Relaxed point defects in PtMgZnO4 (Imma)

Each is one defect in a periodic cell, named by the atoms that it adds and removes. Nearby atoms may have rearranged, and its site needn't be the most stable one. Unless it was free, the lattice is the bulk crystal's, which may come from another functional.

One O vacancy (Mg12O47Pt12Zn12, charge +2), loosely relaxed in r2SCAN:
83
Lattice="5.9125 0 -8.488 5.9125 0 8.488 2.9562 -9.1886 4.244" pbc="T T T"
O 5.904 -0.106 -6.454
Mg 7.363 -1.499 -6.369
O 4.296 -1.533 -4.267
O 7.533 -1.538 -4.275
O 7.535 -4.582 -4.209
Zn 5.884 -1.518 -3.006
O 8.867 -5.907 -2.222
Mg 7.251 -4.766 -2.165
O 5.828 -6.047 -2.028
O 6.017 -3.207 -2.04
Zn 2.951 -1.515 -1.255
Zn 8.858 -7.631 -1.241
Zn 8.871 -1.16 -0.943
O 7.267 -4.596 -0.069
O 10.469 -4.596 -0.07
O 10.495 -7.652 0.003
O 7.246 -7.65 0.011
Pt 5.897 -6.137 0.002
O 4.569 -4.581 -0.027
Pt 5.922 -3.07 -0.011
Pt 11.814 -3.071 -0.008
O 4.565 -1.551 0.027
O 1.339 -1.538 0.03
O 7.261 -1.543 0.045
Pt 5.906 -0.007 -0.005
O 10.485 -1.528 0.052
Zn 2.959 -4.63 1.226
Zn 8.87 -4.598 1.25
O 5.916 -9.048 2.019
O 11.823 -9.02 2.007
O 5.912 -6.26 2.024
O 11.824 -6.25 2.017
O 5.889 -2.94 2.012
O 11.844 -2.925 2.017
O 5.919 -0.132 2.023
Mg 4.442 -7.669 2.122
Mg 7.393 -7.658 2.11
Mg 10.327 -7.627 2.1
Mg 4.46 -1.509 2.116
Mg 7.382 -1.545 2.15
O 8.878 -9.054 2.211
O 2.966 -6.265 2.226
O 8.86 -6.258 2.211
O 2.953 -2.948 2.239
O 8.869 -2.934 2.217
Mg 10.353 -1.535 2.151
O 2.96 -0.161 2.218
O 8.865 -0.158 2.206
Zn 5.959 -4.602 2.989
Zn 11.788 -4.589 2.986
O 4.294 -7.651 4.221
O 7.534 -7.671 4.203
O 10.207 -7.672 4.195
O 13.44 -7.649 4.218
Pt 2.958 -6.119 4.241
Pt 8.869 -6.13 4.242
Pt 2.956 -3.057 4.216
Pt 8.869 -3.065 4.246
O 4.29 -1.54 4.222
O 7.524 -1.535 4.227
Pt 2.958 -0.001 4.233
Pt 2.962 -9.178 4.25
O 4.292 -4.581 4.285
O 7.529 -4.597 4.28
O 10.212 -4.595 4.274
Zn 5.945 -7.704 5.464
Zn 11.788 -7.692 5.485
Zn 5.941 -1.522 5.495
O 8.87 -5.987 6.268
Mg 4.576 -4.771 6.326
O 8.868 -3.187 6.276
Mg 7.412 -4.592 6.366
Mg 10.325 -4.589 6.365
O 5.813 -3.212 6.449
O 5.998 -6.057 6.452
Zn 8.87 -7.649 7.228
Pt 11.821 -9.188 8.481
O 7.256 -7.662 8.515
O 10.473 -7.66 8.523
Pt 5.926 -6.128 8.483
O 7.255 -4.58 8.458
Mg 7.402 -7.638 10.598
O 8.862 -9.055 10.712

One Mg vacancy (Mg11O48Pt12Zn12, charge -2), loosely relaxed in r2SCAN:
83
Lattice="5.9125 0 -8.488 5.9125 0 8.488 2.9562 -9.1886 4.244" pbc="T T T"
O 5.908 -0.131 -6.462
O 4.305 -1.528 -4.275
O 7.524 -1.542 -4.278
Pt 8.863 -6.128 -4.248
O 7.519 -4.595 -4.215
Zn 5.945 -1.537 -2.976
O 8.864 -5.991 -2.218
O 8.866 -3.225 -2.218
Mg 7.39 -4.609 -2.123
O 5.916 -5.991 -2.028
O 5.913 -3.225 -2.028
Zn 2.997 -1.514 -1.257
Zn 8.836 -1.538 -1.268
Zn 8.921 -7.655 -1.231
O 10.512 -7.656 -0.061
Pt 5.916 -9.185 0.003
Pt 11.817 -9.181 0.011
O 7.261 -7.656 0.013
Pt 5.917 -6.129 0.003
Pt 11.815 -6.129 0.011
O 4.562 -4.602 -0.017
O 7.26 -4.594 -0.031
O 10.479 -4.58 -0.034
Pt 5.909 -3.072 0.001
O 1.347 -1.522 0.015
O 4.566 -1.548 0.034
O 7.254 -1.542 0.032
O 10.477 -1.529 0.029
Zn 2.914 -4.609 1.256
Zn 8.901 -4.584 1.268
O 11.916 -9.143 1.994
O 5.909 -9.037 2.025
O 5.908 -6.274 2.024
O 11.914 -6.168 1.994
O 5.912 -2.927 2.03
O 11.822 -2.897 2.026
Mg 4.433 -7.656 2.121
Mg 7.499 -7.656 2.092
Mg 1.482 -1.516 2.117
Mg 4.434 -1.514 2.121
Mg 7.385 -1.516 2.125
Mg 10.346 -1.513 2.122
O 5.918 -0.136 2.055
O 8.777 -9.143 2.249
Mg 13.192 -7.655 2.15
O 2.958 -6.275 2.218
O 8.775 -6.168 2.248
O 2.955 -2.927 2.212
O 8.87 -2.897 2.216
O 2.948 -0.136 2.188
O 8.872 -0.131 2.216
Zn 5.955 -4.609 2.987
Zn 11.791 -4.584 2.975
Pt 8.875 -9.176 4.233
Pt 14.777 -9.182 4.24
O 4.297 -7.655 4.214
O 7.528 -7.655 4.212
O 13.431 -7.656 4.23
Pt 8.873 -6.133 4.232
Pt 2.954 -3.07 4.242
Pt 8.868 -3.049 4.245
O 4.303 -1.55 4.207
O 7.518 -1.521 4.227
O 10.182 -7.654 4.303
O 4.304 -4.6 4.259
O 7.522 -4.572 4.279
O 10.21 -4.581 4.276
Zn 5.929 -7.655 5.494
Zn 11.772 -7.655 5.475
Zn 5.869 -1.514 5.5
O 8.876 -5.987 6.298
O 8.868 -3.195 6.274
O 5.905 -5.986 6.432
Mg 4.439 -4.606 6.361
Mg 7.39 -4.608 6.365
Mg 10.341 -4.606 6.369
O 5.911 -3.195 6.456
Zn 8.85 -7.655 7.238
O 7.248 -7.655 8.518
O 10.484 -7.656 8.516
O 7.26 -4.575 8.451
Pt 5.914 -3.056 8.486
O 8.871 -9.037 10.706

One Zn vacancy (Mg12O48Pt12Zn11, charge -2), loosely relaxed in r2SCAN:
83
Lattice="5.9125 0 -8.488 5.9125 0 8.488 2.9562 -9.1886 4.244" pbc="T T T"
O 5.976 -0.085 -6.538
O 4.287 -1.522 -4.259
O 7.53 -1.535 -4.251
O 7.509 -4.572 -4.216
Pt 8.884 -0.004 -4.209
Zn 5.917 -1.537 -2.996
O 8.933 -6.044 -2.294
O 8.869 -3.218 -2.219
Mg 7.426 -4.669 -2.109
O 5.902 -5.991 -2.023
O 5.935 -3.213 -2.031
Zn 2.95 -1.537 -1.255
Zn 8.859 -1.553 -1.238
O 10.546 -7.658 0.033
Pt 5.884 -6.141 0.007
Pt 11.844 -6.122 0.038
O 4.54 -4.56 -0.047
O 7.244 -4.607 -0.015
O 10.487 -4.595 -0.007
Pt 5.912 -3.063 -0.004
O 7.284 -1.567 0.04
O 10.465 -1.556 0.028
O 1.334 -1.533 -0.002
O 4.578 -1.521 0.007
O 7.169 -7.658 0.07
Zn 2.963 -4.573 1.228
Zn 8.875 -4.592 1.248
O 5.89 -9.058 2.034
O 5.89 -6.26 2.034
O 5.888 -2.916 2.024
O 11.826 -2.91 2.026
O 5.922 -0.138 2.014
O 11.84 -9.059 2.083
Mg 4.42 -7.659 2.125
Mg 7.39 -7.659 2.118
Mg 10.358 -7.659 2.11
O 2.94 -6.258 2.15
O 11.839 -6.259 2.084
Mg 1.476 -1.514 2.117
Mg 4.397 -1.459 2.101
Mg 7.39 -1.538 2.118
Mg 10.382 -1.46 2.135
O 8.889 -9.057 2.201
O 8.889 -6.26 2.202
O 2.952 -2.908 2.209
O 8.892 -2.917 2.212
O 8.857 -0.138 2.221
O 2.888 -0.083 2.284
Zn 5.904 -4.592 2.989
Zn 11.815 -4.575 3.006
Pt 8.894 -9.179 4.227
O 4.231 -7.659 4.203
O 7.614 -7.658 4.167
O 10.251 -7.659 4.212
O 13.419 -7.659 4.18
Pt 2.934 -6.122 4.198
Pt 8.896 -6.139 4.228
O 4.291 -4.596 4.242
Pt 2.958 -3.066 4.238
Pt 8.868 -3.067 4.239
O 4.312 -1.554 4.207
O 7.497 -1.568 4.197
O 7.534 -4.608 4.251
O 10.241 -4.561 4.284
Zn 11.902 -7.659 5.524
Zn 5.919 -1.555 5.471
O 8.878 -5.991 6.258
Mg 7.353 -4.669 6.345
O 8.844 -3.213 6.268
Zn 4.433 -7.658 6.358
Mg 4.432 -4.613 6.362
Mg 10.346 -4.592 6.362
O 5.844 -6.045 6.529
O 5.908 -3.219 6.453
Zn 8.791 -7.659 7.198
Pt 5.889 -0.007 8.44
Pt 11.799 -9.175 8.495
O 7.273 -7.658 8.54
O 10.441 -7.659 8.512
O 7.269 -4.572 8.451
Pt 5.91 -3.064 8.484
O 8.852 -9.058 10.636
Mg 7.39 -7.658 10.604

One Zn vacancy (Mg12O48Pt12Zn11, charge -1, atomic moments summing to 0.9 μB), loosely relaxed in r2SCAN:
83
Lattice="5.9125 0 -8.488 5.9125 0 8.488 2.9562 -9.1886 4.244" pbc="T T T"
O 5.979 -0.083 -6.546
O 4.293 -1.522 -4.261
O 7.508 -4.574 -4.216
O 7.536 -1.528 -4.249
Pt 8.89 -0.005 -4.211
Zn 5.919 -1.541 -2.995
O 8.935 -6.046 -2.301
O 8.869 -3.216 -2.22
Mg 7.423 -4.655 -2.11
Mg 4.433 -4.588 -2.126
O 5.906 -5.993 -2.015
O 5.932 -3.213 -2.03
Zn 2.951 -1.541 -1.255
Zn 8.858 -1.554 -1.238
O 10.548 -7.658 0.03
Pt 5.895 -6.135 0.009
Pt 11.846 -6.122 0.035
O 4.547 -4.573 -0.042
O 7.25 -4.607 -0.017
O 10.491 -4.6 -0.005
Pt 5.912 -3.069 -0.003
O 7.271 -1.555 0.033
O 10.464 -1.554 0.028
O 1.331 -1.528 -0.005
O 4.579 -1.521 0.008
O 7.165 -7.658 0.055
Zn 2.962 -4.572 1.23
Zn 8.875 -4.587 1.25
O 5.891 -9.06 2.028
O 5.891 -6.257 2.029
O 5.891 -2.916 2.023
O 11.825 -2.912 2.024
O 5.918 -0.136 2.006
O 11.839 -9.061 2.071
Mg 4.421 -7.658 2.126
Mg 7.389 -7.659 2.118
Mg 10.358 -7.659 2.109
O 11.839 -6.256 2.072
Mg 1.476 -1.529 2.117
Mg 4.399 -1.473 2.101
Mg 7.39 -1.54 2.118
Mg 10.38 -1.473 2.134
O 8.888 -9.06 2.207
O 2.94 -6.255 2.163
O 8.888 -6.257 2.208
O 2.953 -2.91 2.211
O 8.889 -2.916 2.214
O 8.862 -0.135 2.229
O 2.886 -0.081 2.291
Zn 5.906 -4.588 2.988
Zn 11.814 -4.574 3.005
Pt 8.885 -9.171 4.228
O 4.23 -7.659 4.206
O 7.607 -7.658 4.18
O 10.248 -7.659 4.212
O 13.42 -7.659 4.186
Pt 2.931 -6.121 4.201
Pt 8.885 -6.146 4.229
O 4.288 -4.601 4.239
Pt 2.956 -3.065 4.239
Pt 8.867 -3.061 4.241
O 4.313 -1.553 4.206
O 7.504 -1.555 4.202
O 7.535 -4.608 4.252
O 10.228 -4.574 4.277
Zn 11.896 -7.659 5.524
Zn 5.918 -1.556 5.473
O 8.874 -5.993 6.251
Mg 7.355 -4.656 6.345
O 8.847 -3.213 6.267
Zn 4.432 -7.658 6.359
Mg 4.433 -4.6 6.361
O 5.841 -6.047 6.535
O 5.909 -3.217 6.455
Zn 8.799 -7.659 7.197
O 7.27 -4.574 8.45
Pt 5.887 -0.008 8.443
Pt 11.808 -9.181 8.496
O 7.273 -7.658 8.534
O 10.45 -7.659 8.51
Pt 5.911 -3.064 8.484
O 8.852 -9.062 10.65
Mg 7.39 -7.658 10.604

One Pt vacancy (Mg12O48Pt11Zn12, charge -4), loosely relaxed in r2SCAN:
83
Lattice="5.9125 0 -8.488 5.9125 0 8.488 2.9562 -9.1886 4.244" pbc="T T T"
O 5.909 -0.235 -6.051
O 4.271 -1.559 -4.281
O 7.551 -1.555 -4.281
O 7.488 -4.58 -4.203
Zn 5.92 -1.504 -3.084
O 8.863 -5.979 -2.203
O 8.86 -3.211 -2.231
Mg 7.388 -4.589 -2.137
O 5.905 -5.968 -2.02
O 5.907 -3.17 -2.045
Zn 8.875 -7.678 -1.355
Zn 2.838 -1.554 -1.227
Zn 8.989 -1.551 -1.223
O 7.238 -7.636 0.036
O 10.489 -7.643 0.039
Pt 5.915 -6.111 0.004
Pt 11.821 -6.125 0.002
O 4.557 -4.575 -0.037
O 7.267 -4.569 -0.034
O 10.447 -4.608 -0.046
Pt 5.911 -3.052 -0.01
O 4.571 -1.528 0.024
O 7.253 -1.529 0.026
Pt 5.912 0.001 -0.004
O 1.457 -1.702 0.059
O 10.37 -1.706 0.063
Zn 2.912 -4.575 1.246
Zn 8.909 -4.567 1.226
O 5.947 -9.082 2.023
O 11.792 -9.083 2.024
O 5.911 -6.274 2.015
O 11.829 -6.281 2.016
O 11.822 -2.962 2.016
O 5.913 -2.938 2.022
Mg 1.433 -1.451 2.027
Mg 10.391 -1.452 2.026
O 5.913 -0.142 2.029
Mg 7.38 -7.661 2.12
Mg 10.36 -7.662 2.119
Mg 4.421 -1.531 2.116
Mg 7.402 -1.531 2.115
O 8.869 -9.05 2.206
Mg 4.39 -7.739 2.208
Mg 13.349 -7.741 2.206
O 8.869 -6.254 2.213
O 2.959 -6.23 2.219
O 2.952 -2.912 2.219
O 8.871 -2.918 2.219
O 2.99 -0.109 2.211
O 8.835 -0.109 2.211
Zn 5.875 -4.624 3.008
Zn 11.868 -4.618 2.988
O 7.526 -7.663 4.21
O 10.212 -7.664 4.211
O 4.412 -7.486 4.172
O 13.327 -7.49 4.175
Pt 2.959 -6.142 4.24
Pt 8.87 -6.143 4.245
Pt 2.957 -3.077 4.232
Pt 8.87 -3.077 4.231
O 4.287 -1.551 4.196
O 7.541 -1.557 4.199
Pt 2.956 0.001 4.239
Pt 8.869 -0.004 4.24
O 4.339 -4.581 4.281
O 7.518 -4.621 4.268
O 10.224 -4.618 4.271
Zn 5.792 -7.639 5.459
Zn 11.947 -7.637 5.46
Zn 5.905 -1.512 5.591
O 8.875 -6.021 6.279
O 8.877 -3.224 6.254
Mg 4.435 -4.596 6.361
Mg 7.395 -4.603 6.372
Mg 10.347 -4.596 6.361
O 5.919 -3.212 6.436
O 5.922 -5.98 6.466
Zn 8.864 -7.687 7.319
O 7.291 -4.617 8.437
O 7.233 -7.638 8.515
O 10.514 -7.632 8.515
Pt 5.918 -3.046 8.482
O 8.873 -8.956 10.282

One Pt vacancy (Mg12O48Pt11Zn12, charge -3, atomic moments summing to 0.9 μB), loosely relaxed in r2SCAN:
83
Lattice="5.9125 0 -8.488 5.9125 0 8.488 2.9562 -9.1886 4.244" pbc="T T T"
O 5.91 -0.208 -6.139
O 4.28 -1.551 -4.285
O 7.544 -1.551 -4.283
O 7.501 -4.596 -4.21
Zn 5.916 -1.508 -3.063
O 8.864 -5.987 -2.207
O 8.86 -3.215 -2.235
Mg 7.386 -4.591 -2.134
O 5.905 -5.97 -2.016
O 5.909 -3.176 -2.043
Zn 8.874 -7.676 -1.325
Zn 2.859 -1.554 -1.237
Zn 8.963 -1.554 -1.237
O 7.24 -7.638 0.037
O 10.495 -7.643 0.038
Pt 5.91 -6.115 0.007
O 4.557 -4.578 -0.033
O 7.263 -4.577 -0.031
O 10.463 -4.598 -0.04
Pt 5.911 -3.054 -0.009
O 4.571 -1.527 0.02
O 7.253 -1.528 0.021
O 1.461 -1.727 0.055
O 10.365 -1.729 0.054
Zn 2.921 -4.577 1.249
Zn 8.901 -4.57 1.233
O 5.943 -9.079 2.025
O 11.795 -9.081 2.025
O 5.909 -6.274 2.019
O 11.832 -6.281 2.018
O 11.823 -2.955 2.015
O 5.913 -2.935 2.022
Mg 1.438 -1.458 2.039
Mg 10.385 -1.458 2.036
O 5.913 -0.143 2.027
Mg 7.382 -7.659 2.121
Mg 10.358 -7.661 2.121
Mg 4.423 -1.531 2.114
Mg 7.401 -1.531 2.113
O 8.869 -9.048 2.208
Mg 4.397 -7.734 2.195
Mg 13.343 -7.736 2.192
O 8.87 -6.254 2.213
O 2.958 -6.24 2.217
O 2.951 -2.912 2.217
O 8.873 -2.916 2.217
O 2.986 -0.112 2.21
O 8.841 -0.111 2.21
Zn 5.884 -4.619 3.002
Zn 11.858 -4.616 2.986
Pt 8.868 -9.186 4.24
O 7.524 -7.661 4.214
O 10.215 -7.663 4.215
O 4.412 -7.464 4.18
O 13.325 -7.464 4.178
Pt 2.957 -6.158 4.238
Pt 8.871 -6.142 4.245
Pt 2.952 -3.081 4.228
Pt 8.874 -3.071 4.229
O 4.286 -1.553 4.197
O 7.541 -1.553 4.198
Pt 2.957 -0.004 4.24
Pt 8.87 -0.003 4.24
O 4.322 -4.594 4.274
O 7.522 -4.614 4.266
O 10.222 -4.614 4.268
Zn 5.815 -7.638 5.473
Zn 11.925 -7.636 5.473
Zn 5.908 -1.519 5.56
O 8.874 -6.014 6.277
O 8.877 -3.221 6.251
Mg 4.434 -4.597 6.361
Mg 7.396 -4.6 6.368
Mg 10.347 -4.595 6.361
O 5.917 -3.209 6.441
O 5.921 -5.977 6.469
Zn 8.868 -7.682 7.297
O 7.278 -4.599 8.444
O 7.24 -7.644 8.516
O 10.506 -7.639 8.518
Pt 5.916 -6.119 8.493
Pt 5.915 -3.025 8.482
O 8.873 -8.984 10.372

One interstitial O atom (Mg12O49Pt12Zn12, charge -2), loosely relaxed in r2SCAN:
85
Lattice="5.9125 0 -8.488 5.9125 0 8.488 2.9562 -9.1886 4.244" pbc="T T T"
O 5.904 -0.074 -6.432
Mg 7.393 -1.486 -6.335
O 4.268 -1.555 -4.292
Pt 8.875 -9.153 -4.229
O 7.506 -4.593 -4.243
Pt 8.872 -3.084 -4.237
O 7.543 -1.539 -4.247
Zn 5.895 -1.515 -3.015
O 8.866 -5.992 -2.404
O 8.873 -3.219 -2.198
Mg 4.421 -4.584 -2.113
Mg 7.401 -4.637 -2.09
Mg 10.328 -4.642 -2.065
O 5.895 -3.19 -2.06
O 5.883 -5.998 -2.04
Zn 2.94 -1.496 -1.253
Zn 8.87 -7.57 -1.203
Zn 8.873 -1.545 -1.235
O 7.096 -7.727 -0.012
O 10.628 -7.717 0.032
Pt 5.839 -6.13 -0.013
O 8.852 -6.146 0.021
O 4.522 -4.56 -0.046
O 7.103 -4.536 -0.037
O 10.623 -4.53 0.001
Pt 5.846 -3.03 -0.032
O 7.231 -1.522 -0.001
O 10.502 -1.508 0.044
O 4.503 -1.446 0.023
O 1.398 -1.432 0.066
Zn 8.87 -4.682 1.199
Zn 2.963 -4.579 1.24
O 5.903 -9.04 1.998
Mg 7.415 -7.599 2.043
O 5.89 -6.253 2.015
O 11.848 -6.253 2.038
O 5.877 -2.931 1.997
O 5.91 -0.143 2.013
O 11.835 -9.059 2.057
Mg 4.43 -7.662 2.094
Mg 10.33 -7.612 2.09
O 2.957 -6.289 2.084
O 11.849 -2.888 2.053
Mg 7.378 -1.579 2.088
Mg 4.43 -1.532 2.12
Mg 10.341 -1.532 2.121
O 8.859 -9.031 2.193
O 8.868 -2.991 2.185
O 2.949 -2.92 2.228
O 8.832 -0.177 2.187
O 2.982 -0.133 2.244
O 8.87 -6.253 2.415
Zn 5.936 -4.589 2.98
Zn 11.796 -4.578 2.992
Pt 2.954 -6.104 4.145
Pt 8.855 -9.168 4.233
O 7.505 -7.653 4.243
O 10.225 -7.66 4.244
O 4.312 -7.635 4.179
O 13.421 -7.64 4.182
O 4.316 -4.596 4.244
Pt 8.855 -3.102 4.227
O 4.358 -1.619 4.217
O 7.457 -1.639 4.174
Pt 8.792 -0.043 4.225
Pt 8.867 -6.145 4.349
O 7.505 -4.618 4.311
O 10.226 -4.61 4.308
Pt 3.02 -0.031 4.273
Zn 5.888 -7.664 5.503
Zn 11.846 -7.675 5.497
Zn 5.921 -1.566 5.493
O 8.853 -3.175 6.261
O 8.862 -5.961 6.412
Mg 7.392 -4.59 6.396
O 5.93 -5.999 6.47
O 5.917 -3.21 6.486
Zn 8.855 -7.673 7.246
O 7.297 -7.688 8.533
O 10.432 -7.696 8.506
Pt 5.972 -6.122 8.499
O 7.294 -4.556 8.47
Pt 5.975 -3.024 8.504
Mg 7.398 -7.667 10.601
O 8.878 -9.077 10.713

One interstitial O atom (Mg12O49Pt12Zn12, charge -1, atomic moments summing to 0.9 μB), loosely relaxed in r2SCAN:
85
Lattice="5.9125 0 -8.488 5.9125 0 8.488 2.9562 -9.1886 4.244" pbc="T T T"
O 5.91 -0.097 -6.437
Mg 7.401 -1.497 -6.338
O 4.263 -1.544 -4.291
O 7.51 -4.586 -4.236
O 7.546 -1.53 -4.249
Zn 5.894 -1.518 -3.02
O 8.864 -5.964 -2.321
O 8.872 -3.209 -2.198
Mg 7.375 -4.598 -2.121
Mg 10.351 -4.604 -2.091
O 5.883 -3.188 -2.064
O 5.886 -5.995 -2.041
Zn 2.939 -1.513 -1.254
Zn 8.866 -7.621 -1.225
Zn 8.877 -1.545 -1.228
O 4.521 -4.574 -0.051
O 7.111 -7.731 0.001
O 10.618 -7.718 0.039
Pt 5.849 -6.134 -0.014
O 8.862 -6.131 0.007
O 7.113 -4.534 -0.043
O 10.615 -4.522 -0.005
Pt 5.842 -3.034 -0.036
O 4.512 -1.469 0.022
O 7.226 -1.532 0.002
O 10.509 -1.52 0.044
O 1.393 -1.456 0.062
Zn 8.866 -4.628 1.224
Zn 2.965 -4.581 1.251
O 5.887 -9.053 2.005
O 5.889 -6.26 2.015
O 11.844 -6.258 2.039
O 5.878 -2.933 1.994
O 11.85 -2.894 2.048
O 5.906 -0.14 2.011
O 11.847 -9.063 2.061
Mg 4.426 -7.661 2.111
Mg 10.354 -7.653 2.119
Mg 7.38 -7.645 2.086
Mg 7.371 -1.566 2.091
Mg 4.431 -1.532 2.121
Mg 10.343 -1.531 2.121
O 8.858 -9.042 2.194
O 2.957 -6.271 2.16
O 8.863 -2.965 2.192
O 2.954 -2.922 2.23
O 8.835 -0.17 2.194
O 2.982 -0.13 2.247
O 8.867 -6.286 2.322
Zn 5.916 -4.592 2.976
Zn 11.807 -4.58 2.987
Pt 8.853 -9.178 4.232
O 7.506 -7.658 4.23
O 10.221 -7.667 4.235
O 4.305 -7.633 4.205
O 13.433 -7.642 4.207
Pt 2.953 -6.1 4.194
Pt 8.85 -3.088 4.227
O 4.35 -1.595 4.219
O 7.466 -1.609 4.18
Pt 8.795 -0.036 4.229
Pt 2.967 -9.166 4.259
Pt 8.866 -6.153 4.295
O 4.311 -4.593 4.256
O 7.513 -4.62 4.282
O 10.211 -4.611 4.28
Pt 2.964 -3.072 4.253
Pt 3.02 -0.031 4.277
Zn 5.904 -7.66 5.511
Zn 11.837 -7.674 5.5
Zn 5.923 -1.551 5.496
O 8.86 -5.98 6.329
O 8.854 -3.186 6.256
Mg 7.392 -4.591 6.377
Mg 10.332 -4.589 6.356
O 5.928 -5.992 6.471
O 5.931 -3.199 6.481
Zn 8.854 -7.671 7.236
O 7.296 -7.677 8.536
O 10.429 -7.685 8.51
Pt 5.967 -6.116 8.501
O 7.3 -4.566 8.465
Pt 5.977 -3.028 8.502
Mg 7.398 -7.664 10.618
O 8.876 -9.066 10.718

One interstitial Mg atom (Mg13O48Pt12Zn12, charge +2), loosely relaxed in r2SCAN:
85
Lattice="5.9125 0 -8.488 5.9125 0 8.488 2.9562 -9.1886 4.244" pbc="T T T"
O 5.914 -0.165 -6.459
Mg 7.389 -1.548 -6.365
O 4.314 -1.521 -4.272
O 7.511 -1.524 -4.27
Pt 8.838 -6.149 -4.169
Pt 8.838 -3.049 -4.169
O 7.523 -4.599 -4.084
Zn 5.912 -1.511 -2.987
O 8.855 -6.013 -2.166
O 8.855 -3.185 -2.166
Mg 10.345 -4.599 -2.118
O 5.9 -6.007 -2.031
Mg 7.398 -4.599 -2.018
O 5.899 -3.192 -2.031
Zn 2.953 -1.512 -1.258
Zn 8.869 -7.695 -1.229
Zn 8.87 -1.503 -1.231
O 10.559 -4.599 -0.115
O 10.497 -7.653 0.028
O 7.237 -7.649 0.028
Pt 5.878 -6.137 -0.027
O 4.528 -4.598 0
O 7.198 -4.599 0.041
Pt 5.879 -3.057 -0.024
O 7.239 -1.55 0.03
O 1.357 -1.524 0.029
O 4.547 -1.523 0.029
O 10.497 -1.545 0.027
Pt 5.909 -0.013 0.001
Zn 2.756 -4.597 1.125
Zn 9.938 -4.607 1.684
O 5.909 -9.026 2.026
O 11.829 -9.033 2.028
O 11.782 -6.185 1.991
O 5.947 -6.146 2.026
O 5.944 -3.061 2.028
O 11.784 -3.012 1.992
O 5.908 -0.173 2.029
Mg 4.431 -7.672 2.123
Mg 7.389 -7.678 2.122
Mg 10.347 -7.672 2.122
Mg 13.302 -7.648 2.123
Mg 7.394 -4.594 2.117
Mg 4.431 -1.531 2.124
Mg 7.388 -1.52 2.122
Mg 10.346 -1.53 2.121
O 8.869 -9.026 2.218
O 8.834 -6.146 2.217
O 8.835 -3.059 2.214
O 2.952 -0.165 2.217
O 8.869 -0.173 2.217
O 2.996 -6.185 2.255
O 2.993 -3.011 2.255
Zn 4.854 -4.609 2.577
Zn 12.032 -4.598 3.119
O 4.281 -7.652 4.219
O 7.541 -7.652 4.216
O 10.225 -7.683 4.216
O 13.423 -7.674 4.217
O 7.578 -4.603 4.2
O 10.248 -4.6 4.238
O 4.282 -1.546 4.219
O 7.541 -1.55 4.215
Pt 2.957 -0.003 4.244
Pt 8.867 -0.004 4.244
Pt 8.9 -6.143 4.268
Pt 8.896 -3.063 4.264
O 4.222 -4.599 4.366
Zn 5.909 -7.695 5.476
Zn 11.822 -7.687 5.5
Zn 5.91 -1.503 5.477
O 8.877 -6.005 6.273
Mg 7.379 -4.599 6.263
O 8.877 -3.192 6.272
O 5.924 -6.013 6.412
Mg 10.345 -4.599 6.364
O 5.923 -3.185 6.412
Zn 8.869 -7.685 7.231
O 7.255 -4.599 8.332
Pt 5.94 -6.151 8.414
Pt 5.94 -3.046 8.415
O 7.271 -7.673 8.517
O 10.464 -7.678 8.517
Pt 5.912 -0.006 8.489
O 8.864 -9.033 10.705

One interstitial Zn atom (Mg12O48Pt12Zn13, charge +2), loosely relaxed in r2SCAN:
85
Lattice="5.9125 0 -8.488 5.9125 0 8.488 2.9562 -9.1886 4.244" pbc="T T T"
O 5.92 -0.161 -6.457
Mg 7.39 -1.551 -6.365
O 4.318 -1.515 -4.267
O 7.514 -1.529 -4.272
Pt 8.838 -6.147 -4.176
Pt 8.838 -3.058 -4.177
Pt 8.868 -0.007 -4.243
O 7.522 -4.602 -4.095
Zn 5.916 -1.513 -2.989
O 8.855 -6.014 -2.169
O 8.854 -3.188 -2.169
Mg 10.344 -4.602 -2.116
O 5.897 -6.004 -2.039
Mg 7.396 -4.601 -2.034
O 5.898 -3.195 -2.04
Zn 2.948 -1.513 -1.257
Zn 8.872 -7.692 -1.229
Zn 8.871 -1.509 -1.229
O 10.551 -4.602 -0.108
O 7.233 -7.65 0.026
O 10.5 -7.653 0.029
Pt 5.872 -6.146 -0.034
O 4.525 -4.601 -0.01
O 7.181 -4.6 0.029
Pt 5.872 -3.055 -0.034
O 1.353 -1.528 0.029
O 4.547 -1.515 0.021
O 7.233 -1.549 0.023
O 10.5 -1.55 0.03
Pt 5.911 -0.001 -0.001
Pt 11.824 -0.005 0.003
Zn 2.777 -4.608 1.139
Zn 9.905 -4.588 1.677
O 5.905 -9.03 2.026
O 11.832 -9.042 2.028
O 5.922 -6.17 2.012
O 11.786 -6.197 1.996
O 5.928 -3.021 2.009
O 11.781 -3.01 1.996
O 5.906 -0.169 2.025
Mg 4.42 -7.681 2.12
Mg 7.388 -7.685 2.121
Mg 10.356 -7.683 2.124
Mg 13.301 -7.653 2.123
Zn 7.403 -4.617 2.105
Mg 4.421 -1.516 2.117
Mg 7.388 -1.52 2.121
Mg 10.355 -1.515 2.126
O 8.87 -9.03 2.216
O 8.856 -6.171 2.228
O 8.851 -3.025 2.231
O 2.945 -0.16 2.216
O 8.869 -0.169 2.218
O 2.989 -6.201 2.254
O 2.996 -3.008 2.253
Zn 4.915 -4.585 2.601
Zn 12.025 -4.606 3.11
O 4.281 -7.654 4.217
O 10.231 -7.682 4.22
O 13.424 -7.675 4.218
O 7.539 -7.649 4.217
O 7.594 -4.599 4.206
O 10.247 -4.599 4.238
O 4.28 -1.549 4.216
O 7.538 -1.549 4.218
Pt 8.865 -0.007 4.245
Pt 8.9 -6.147 4.274
Pt 8.901 -3.049 4.277
O 4.227 -4.603 4.363
Zn 5.906 -7.69 5.476
Zn 11.826 -7.686 5.5
Zn 5.907 -1.509 5.477
O 8.878 -6.004 6.278
Mg 7.381 -4.6 6.28
O 8.877 -3.195 6.28
O 5.923 -6.012 6.419
Mg 10.344 -4.599 6.361
O 5.923 -3.189 6.418
Zn 8.863 -7.685 7.23
O 7.263 -4.602 8.348
Pt 5.942 -6.143 8.426
Pt 5.942 -3.061 8.426
O 7.267 -7.675 8.516
O 10.458 -7.684 8.511
O 8.859 -9.042 10.707
